Relaxed structures from a DFT study of SiHI2 adsorbed on Ni/Si-terminated NiSi(010) (axes b < a < c)

They can include metastable forms and reference structures, such as a clean host or a free molecule. Learned potentials proposed many of the starting structures, and made any amorphous part.

A slab (HI2Ni40Si41), relaxed in rev-vdW-DF2 with the first 32 atoms held:
84
Lattice="11.2008 0 0 -5.6004 10.3126 0 0 0 22.5" pbc="T T F"
Ni 1.742 0.04 6
Ni 7.342 0.04 6
Si -0.473 0.931 6
Si 5.128 0.931 6
Ni 1.058 2.618 6
Ni 6.659 2.618 6
Si 3.273 3.509 6
Si 8.873 3.509 6
Ni 1.742 5.196 6
Ni 7.343 5.196 6
Si -0.473 6.087 6
Si 5.128 6.087 6
Ni 1.058 7.774 6
Ni 6.659 7.774 6
Si -2.328 8.666 6
Si 3.273 8.666 6
Si 2.328 1.647 7.682
Si 7.928 1.647 7.682
Ni -1.058 2.538 7.682
Ni 4.542 2.538 7.682
Si 0.473 4.225 7.682
Si 6.073 4.225 7.682
Ni -1.742 5.117 7.682
Ni 3.858 5.117 7.682
Si -3.273 6.803 7.682
Si 2.328 6.803 7.682
Ni -1.058 7.695 7.682
Ni 4.542 7.695 7.682
Si 0.473 9.382 7.682
Si 6.073 9.382 7.682
Ni -1.742 10.273 7.682
Ni 3.858 10.273 7.682
Ni 1.746 0.042 9.344
Ni 7.352 0.046 9.35
Si -0.452 0.942 9.334
Si 5.125 0.938 9.349
Ni 6.642 2.632 9.344
Si 3.256 3.492 9.342
Si 8.854 3.544 9.34
Ni 1.752 5.206 9.342
Si -0.444 6.088 9.346
Si 5.133 6.103 9.337
Ni 6.655 7.782 9.346
Si -2.341 8.673 9.333
Ni 1.064 2.642 9.402
Ni 7.33 5.223 9.417
Ni 1.075 7.787 9.378
Si 3.272 8.646 9.357
Si 7.963 1.656 10.991
Ni -1.067 2.587 10.975
Si 6.018 4.176 11.033
Ni 3.852 5.098 10.975
Ni -1.045 7.723 10.974
Si 6.053 9.34 11.008
Si 0.466 9.408 11.021
Ni -1.741 10.259 11.036
Ni 3.877 10.27 10.972
Si 2.264 1.525 11.081
Ni 4.491 2.503 11.055
Si 0.483 4.295 11.082
Ni -1.695 5.164 11.057
Si 2.347 6.795 11.069
Si -3.241 6.875 11.062
Ni 4.524 7.664 11.078
Ni 7.359 0.109 12.532
Ni 0.976 2.614 12.533
Ni 6.678 2.629 12.547
Si 3.056 3.457 12.521
Ni 7.349 5.219 12.477
Si 8.794 3.483 12.644
Si 5.245 6.042 12.615
Ni 1.129 7.89 12.572
Si 5.218 0.888 12.689
Si 10.642 0.972 12.675
Ni 1.736 5.286 12.706
Si -0.397 6.2 12.695
Si -2.306 8.647 12.712
Ni -4 10.267 12.685
Ni 6.708 7.787 12.775
Si 3.325 8.795 12.792
Si 5.386 9.204 14.02
H 6.171 7.674 14.261
I 3.668 5.659 14.719
I 5.517 9.788 16.431

A slab (HI2Ni40Si41), relaxed in rev-vdW-DF2 with the first 32 atoms held:
84
Lattice="11.2008 0 0 -5.6004 10.3126 0 0 0 22.5" pbc="T T F"
Ni 1.742 0.04 6
Ni 7.342 0.04 6
Si -0.473 0.931 6
Si 5.128 0.931 6
Ni 1.058 2.618 6
Ni 6.659 2.618 6
Si 3.273 3.509 6
Si 8.873 3.509 6
Ni 1.742 5.196 6
Ni 7.343 5.196 6
Si -0.473 6.087 6
Si 5.128 6.087 6
Ni 1.058 7.774 6
Ni 6.659 7.774 6
Si -2.328 8.666 6
Si 3.273 8.666 6
Si 2.328 1.647 7.682
Si 7.928 1.647 7.682
Ni -1.058 2.538 7.682
Ni 4.542 2.538 7.682
Si 0.473 4.225 7.682
Si 6.073 4.225 7.682
Ni -1.742 5.117 7.682
Ni 3.858 5.117 7.682
Si -3.273 6.803 7.682
Si 2.328 6.803 7.682
Ni -1.058 7.695 7.682
Ni 4.542 7.695 7.682
Si 0.473 9.382 7.682
Si 6.073 9.382 7.682
Ni -1.742 10.273 7.682
Ni 3.858 10.273 7.682
Si 5.154 0.948 9.314
Ni 6.665 2.634 9.335
Si 3.255 3.527 9.335
Si 8.864 3.516 9.341
Si -0.433 6.077 9.333
Si -2.382 8.672 9.313
Ni 1.723 0.049 9.365
Ni 7.367 0.046 9.357
Si -0.472 0.916 9.37
Ni 1.045 2.638 9.361
Ni 1.752 5.21 9.355
Ni 7.34 5.214 9.365
Si 5.122 6.101 9.362
Ni 1.087 7.783 9.391
Ni 6.637 7.787 9.358
Si 3.291 8.665 9.364
Ni -1.083 7.704 10.91
Ni -1.744 10.3 10.949
Si 2.314 1.645 11.016
Si 7.956 1.643 11.026
Ni -1.057 2.544 11.015
Ni 4.516 2.538 10.977
Si 6.089 4.175 11.022
Ni -1.724 5.124 10.986
Si 0.414 9.425 10.981
Si 0.481 4.252 11.083
Ni 3.879 5.108 11.051
Si -3.265 6.835 11.065
Si 2.322 6.755 11.108
Ni 4.52 7.691 11.087
Si 6.1 9.323 11.104
Ni 3.896 10.263 11.096
Ni 7.247 0.11 12.545
Ni 7.407 5.184 12.541
Si 5.337 6.057 12.544
Ni 0.944 7.849 12.488
Ni 1.797 0.079 12.577
Ni 1.061 2.649 12.586
Ni 6.66 2.621 12.569
Si 3.178 3.459 12.619
Si -2.262 8.677 12.64
Si 3.095 8.692 12.646
Si -0.375 0.93 12.68
Si 5.112 0.927 12.683
Si 8.823 3.434 12.684
Ni 1.695 5.241 12.736
Si -0.481 6.094 12.653
Ni 6.781 7.814 12.762
Si 3.643 8.243 14.862
I 2.765 5.892 15.3
I 6.131 8.298 15.355
H 3.041 9.057 15.963

A slab (HI2Ni40Si41), relaxed in rev-vdW-DF2 with the first 32 atoms held:
84
Lattice="11.2008 0 0 -5.6004 10.3126 0 0 0 22.5" pbc="T T F"
Ni 1.742 0.04 6
Ni 7.342 0.04 6
Si -0.473 0.931 6
Si 5.128 0.931 6
Ni 1.058 2.618 6
Ni 6.659 2.618 6
Si 3.273 3.509 6
Si 8.873 3.509 6
Ni 1.742 5.196 6
Ni 7.343 5.196 6
Si -0.473 6.087 6
Si 5.128 6.087 6
Ni 1.058 7.774 6
Ni 6.659 7.774 6
Si -2.328 8.666 6
Si 3.273 8.666 6
Si 2.328 1.647 7.682
Si 7.928 1.647 7.682
Ni -1.058 2.538 7.682
Ni 4.542 2.538 7.682
Si 0.473 4.225 7.682
Si 6.073 4.225 7.682
Ni -1.742 5.117 7.682
Ni 3.858 5.117 7.682
Si -3.273 6.803 7.682
Si 2.328 6.803 7.682
Ni -1.058 7.695 7.682
Ni 4.542 7.695 7.682
Si 0.473 9.382 7.682
Si 6.073 9.382 7.682
Ni -1.742 10.273 7.682
Ni 3.858 10.273 7.682
Si -0.467 0.946 9.344
Si 5.168 0.94 9.319
Ni 1.044 2.637 9.349
Ni 6.673 2.638 9.342
Si 3.248 3.517 9.327
Si 5.154 6.114 9.329
Ni 1.051 7.774 9.339
Si -2.359 8.67 9.343
Ni 7.357 0.045 9.355
Ni 1.723 0.059 9.412
Si 8.881 3.512 9.366
Ni 1.732 5.2 9.369
Ni 7.359 5.215 9.362
Si -0.465 6.065 9.353
Ni 6.655 7.791 9.356
Si 3.268 8.656 9.354
Si 2.358 1.73 11.047
Ni 4.546 2.56 10.961
Si 6.085 4.222 11.017
Ni 3.883 5.139 10.951
Si 2.315 6.801 11.035
Ni -1.074 7.676 10.975
Si 0.443 9.369 11.01
Ni -1.718 10.305 10.954
Ni 3.863 10.275 10.995
Si 7.911 1.644 11.056
Ni -1.089 2.54 11.086
Si 0.503 4.156 11.101
Ni -1.72 5.109 11.06
Si -3.283 6.804 11.09
Ni 4.512 7.683 11.068
Si 6.053 9.319 11.084
Ni 1.819 0.083 12.451
Ni 7.285 0.068 12.563
Si -0.326 0.945 12.562
Si 5.163 0.904 12.64
Ni 6.607 2.657 12.594
Ni 1.787 5.229 12.582
Ni 7.323 5.213 12.599
Si 5.203 6.036 12.637
Ni 1.017 7.809 12.571
Si -2.335 8.664 12.62
Si 3.126 8.663 12.64
Si 8.755 3.472 12.701
Si 3.354 3.558 12.672
Si -0.374 6.05 12.659
Ni 6.697 7.814 12.73
Ni 1.21 2.681 12.765
Si 10.361 0.545 14.786
I 5.84 8.643 15.369
I 0.676 2.507 15.479
H 9.148 0.62 15.655

A slab (HI2Ni40Si41), relaxed in rev-vdW-DF2 with the first 32 atoms held:
84
Lattice="11.2008 0 0 -5.6004 10.3126 0 0 0 22.5" pbc="T T F"
Ni 1.742 0.04 6
Ni 7.342 0.04 6
Si -0.473 0.931 6
Si 5.128 0.931 6
Ni 1.058 2.618 6
Ni 6.659 2.618 6
Si 3.273 3.509 6
Si 8.873 3.509 6
Ni 1.742 5.196 6
Ni 7.343 5.196 6
Si -0.473 6.087 6
Si 5.128 6.087 6
Ni 1.058 7.774 6
Ni 6.659 7.774 6
Si -2.328 8.666 6
Si 3.273 8.666 6
Si 2.328 1.647 7.682
Si 7.928 1.647 7.682
Ni -1.058 2.538 7.682
Ni 4.542 2.538 7.682
Si 0.473 4.225 7.682
Si 6.073 4.225 7.682
Ni -1.742 5.117 7.682
Ni 3.858 5.117 7.682
Si -3.273 6.803 7.682
Si 2.328 6.803 7.682
Ni -1.058 7.695 7.682
Ni 4.542 7.695 7.682
Si 0.473 9.382 7.682
Si 6.073 9.382 7.682
Ni -1.742 10.273 7.682
Ni 3.858 10.273 7.682
Si 5.159 0.969 9.323
Si -0.464 6.105 9.335
Si -2.367 8.636 9.322
Si 3.264 8.692 9.343
Ni 1.728 0.046 9.356
Ni 7.349 0.061 9.376
Si -0.471 0.94 9.352
Ni 1.066 2.635 9.358
Ni 6.67 2.643 9.355
Si 3.31 3.539 9.375
Si 8.865 3.51 9.356
Ni 1.753 5.208 9.36
Ni 7.345 5.206 9.354
Si 5.141 6.069 9.362
Ni 1.062 7.786 9.357
Ni 6.644 7.772 9.367
Ni -1.76 10.262 10.879
Si 2.387 1.678 10.989
Ni -1.073 2.529 11.038
Si 0.432 4.24 11.006
Ni -1.761 5.149 10.992
Si 2.349 6.793 11.04
Ni -1.116 7.677 11.02
Ni 4.531 7.728 10.998
Si 0.399 9.366 10.998
Si 6.079 9.374 11.033
Si 7.912 1.659 11.073
Ni 4.597 2.541 11.081
Si 6.156 4.187 11.108
Ni 3.933 5.129 11.096
Si -3.311 6.782 11.088
Ni 3.882 10.284 11.089
Ni 1.809 0.104 12.514
Ni 1.095 2.686 12.51
Ni 1.719 5.22 12.542
Ni 7.262 0.019 12.599
Si -0.306 0.942 12.631
Si 8.909 3.56 12.638
Ni 1.018 7.79 12.551
Ni 6.693 7.872 12.619
Si 3.141 8.628 12.645
Si 5.056 0.813 12.653
Si 3.197 3.506 12.663
Ni 7.351 5.217 12.735
Si -0.421 6.038 12.679
Si 5.213 6.187 12.655
Si -2.332 8.691 12.7
Ni 6.776 2.524 12.88
Si 7.506 1.039 14.508
I 6.309 4.036 14.959
I 9.988 1.14 15.326
H 6.86 0.914 15.857

A slab (HI2Ni40Si41), relaxed in rev-vdW-DF2 with the first 32 atoms held:
84
Lattice="11.2008 0 0 -5.6004 10.3126 0 0 0 22.5" pbc="T T F"
Ni 1.742 0.04 6
Ni 7.342 0.04 6
Si -0.473 0.931 6
Si 5.128 0.931 6
Ni 1.058 2.618 6
Ni 6.659 2.618 6
Si 3.273 3.509 6
Si 8.873 3.509 6
Ni 1.742 5.196 6
Ni 7.343 5.196 6
Si -0.473 6.087 6
Si 5.128 6.087 6
Ni 1.058 7.774 6
Ni 6.659 7.774 6
Si -2.328 8.666 6
Si 3.273 8.666 6
Si 2.328 1.647 7.682
Si 7.928 1.647 7.682
Ni -1.058 2.538 7.682
Ni 4.542 2.538 7.682
Si 0.473 4.225 7.682
Si 6.073 4.225 7.682
Ni -1.742 5.117 7.682
Ni 3.858 5.117 7.682
Si -3.273 6.803 7.682
Si 2.328 6.803 7.682
Ni -1.058 7.695 7.682
Ni 4.542 7.695 7.682
Si 0.473 9.382 7.682
Si 6.073 9.382 7.682
Ni -1.742 10.273 7.682
Ni 3.858 10.273 7.682
Si -0.441 0.941 9.321
Si 3.247 3.512 9.336
Si 8.862 3.524 9.344
Si 5.177 6.085 9.318
Ni 1.037 7.788 9.349
Si 3.231 8.681 9.312
Ni 1.771 0.043 9.35
Ni 7.33 0.05 9.367
Si 5.138 0.923 9.355
Ni 1.06 2.631 9.355
Ni 6.655 2.637 9.367
Ni 1.72 5.219 9.393
Ni 7.356 5.209 9.352
Si -0.488 6.107 9.355
Ni 6.679 7.787 9.357
Si -2.314 8.646 9.378
Ni 3.871 5.14 10.94
Ni 4.537 7.718 10.909
Si 2.355 1.631 11.038
Si 7.936 1.639 11.024
Ni -1.079 2.537 10.996
Ni 4.54 2.547 10.998
Si 0.456 4.202 11.05
Ni -1.739 5.119 11.042
Si 2.347 6.869 11.047
Si 6.06 9.401 11
Ni 3.886 10.293 10.965
Si 6.065 4.264 11.07
Si -3.331 6.738 11.102
Ni -1.101 7.669 11.12
Si 0.492 9.3 11.093
Ni -1.712 10.259 11.054
Ni 1.821 5.228 12.494
Ni 1.69 0.087 12.578
Ni 7.401 0.06 12.56
Si 5.247 0.909 12.626
Ni 1.067 2.638 12.568
Ni 6.648 2.647 12.554
Si 3.22 3.474 12.642
Si 8.755 3.489 12.616
Si -0.305 6.063 12.614
Si 5.06 6.096 12.645
Ni 6.552 7.832 12.568
Si -2.502 8.669 12.629
Si -0.441 0.917 12.671
Si 3.361 8.677 12.662
Ni 7.229 5.236 12.754
Ni 1.202 7.834 12.753
Si -0.866 5.969 14.858
I 0.233 8.24 15.304
I 7.853 5.875 15.38
H -0.227 5.042 15.841
